Relaxed structures from a DFT study of SiH3Br adsorbed on Si-terminated Mo5Si3(110)

They can include metastable forms and reference structures, such as a clean host or a free molecule. Learned potentials proposed many of the starting structures, and made any amorphous part.

A slab (BrH3Mo30Si25), relaxed in rev-vdW-DF2 with the first 21 atoms held:
59
Lattice="10.0396 0 0 -0.743 10.012 0 0 0 22.5" pbc="T T F"
Si 9.141 0.834 6
Si 7.344 2.503 6
Si 5.547 4.172 6
Si 3.75 5.84 6
Si 1.953 7.509 6
Si 0.156 9.178 6
Mo 6.842 0.161 7.01
Mo 1.4 1.508 7.01
Mo 3.248 3.498 7.01
Mo 7.846 4.845 7.01
Mo -0.346 6.835 7.01
Mo 4.251 8.183 7.01
Si 4.121 0.834 7.129
Si 0.527 4.172 7.129
Si 6.973 7.509 7.129
Mo 8.93 2.409 8.058
Mo 5.758 2.597 8.058
Mo 5.335 5.746 8.058
Mo 2.164 5.935 8.058
Mo 1.741 9.083 8.058
Mo 8.61 9.272 8.058
Si 0.769 0.84 9.375
Si 7.453 0.825 9.397
Mo 3.238 1.657 9.416
Mo 1.413 3.355 9.426
Si 3.879 4.172 9.379
Si 7.213 4.171 9.377
Mo -0.359 4.988 9.425
Mo 7.855 6.687 9.413
Si 0.284 7.504 9.373
Si 3.642 7.516 9.397
Mo 5.001 0.006 9.463
Mo 6.09 8.338 9.46
Mo 8.93 2.409 10.718
Mo 5.774 2.557 10.745
Mo 5.319 5.783 10.746
Mo 2.163 5.935 10.716
Mo 1.759 9.087 10.73
Mo 8.592 9.268 10.731
Mo 1.439 1.523 11.717
Mo 3.245 3.469 11.721
Mo 7.849 4.875 11.716
Mo -0.387 6.819 11.712
Si 4.105 0.861 11.808
Si 0.527 4.171 11.827
Si 6.988 7.481 11.803
Mo 6.905 0.179 11.938
Mo 4.185 8.166 11.94
Si 5.548 4.173 12.732
Si 0.153 9.178 12.729
Si 9.228 0.899 12.774
Si 7.377 2.576 12.8
Si 3.717 5.772 12.798
Si 1.861 7.444 12.771
H 6.665 9.952 13.636
H 3.721 8.405 13.659
Si 5.156 9.227 14.046
H 5.223 0.154 14.988
Br 6.227 7.789 15.435

A slab (BrH3Mo30Si25), relaxed in rev-vdW-DF2 with the first 21 atoms held:
59
Lattice="10.0396 0 0 -0.743 10.012 0 0 0 22.5" pbc="T T F"
Si 9.141 0.834 6
Si 7.344 2.503 6
Si 5.547 4.172 6
Si 3.75 5.84 6
Si 1.953 7.509 6
Si 0.156 9.178 6
Mo 6.842 0.161 7.01
Mo 1.4 1.508 7.01
Mo 3.248 3.498 7.01
Mo 7.846 4.845 7.01
Mo -0.346 6.835 7.01
Mo 4.251 8.183 7.01
Si 4.121 0.834 7.129
Si 0.527 4.172 7.129
Si 6.973 7.509 7.129
Mo 8.93 2.409 8.058
Mo 5.758 2.597 8.058
Mo 5.335 5.746 8.058
Mo 2.164 5.935 8.058
Mo 1.741 9.083 8.058
Mo 8.61 9.272 8.058
Mo 5.002 0.009 9.426
Si 0.773 0.832 9.374
Si 7.466 0.836 9.377
Mo 3.236 1.653 9.425
Mo 1.407 3.349 9.415
Si 3.871 4.177 9.377
Si 7.226 4.184 9.411
Mo -0.367 4.987 9.446
Si 0.267 7.494 9.388
Si 3.629 7.501 9.377
Mo 6.087 8.322 9.423
Mo 7.855 6.68 9.453
Mo 5.739 2.581 10.702
Mo 2.139 5.947 10.733
Mo 1.745 9.077 10.725
Mo 8.604 9.255 10.723
Mo 8.916 2.438 10.754
Mo 5.374 5.733 10.752
Mo 6.825 0.105 11.715
Mo 1.408 1.55 11.71
Mo 3.206 3.485 11.716
Mo 4.278 8.19 11.722
Si 4.116 0.828 11.832
Si 0.525 4.18 11.789
Si 6.975 7.497 11.814
Mo 7.807 4.78 11.941
Mo -0.331 6.867 11.902
Si 9.136 0.821 12.736
Si 3.736 5.836 12.733
Si 7.265 2.394 12.764
Si 5.46 4.099 12.783
Si 2.012 7.553 12.824
Si 0.196 9.268 12.757
H 9.095 7.301 13.483
Si 0.199 6.133 14.264
H 1.142 4.99 14.521
Br 8.183 4.918 14.671
H 0.213 7.037 15.453
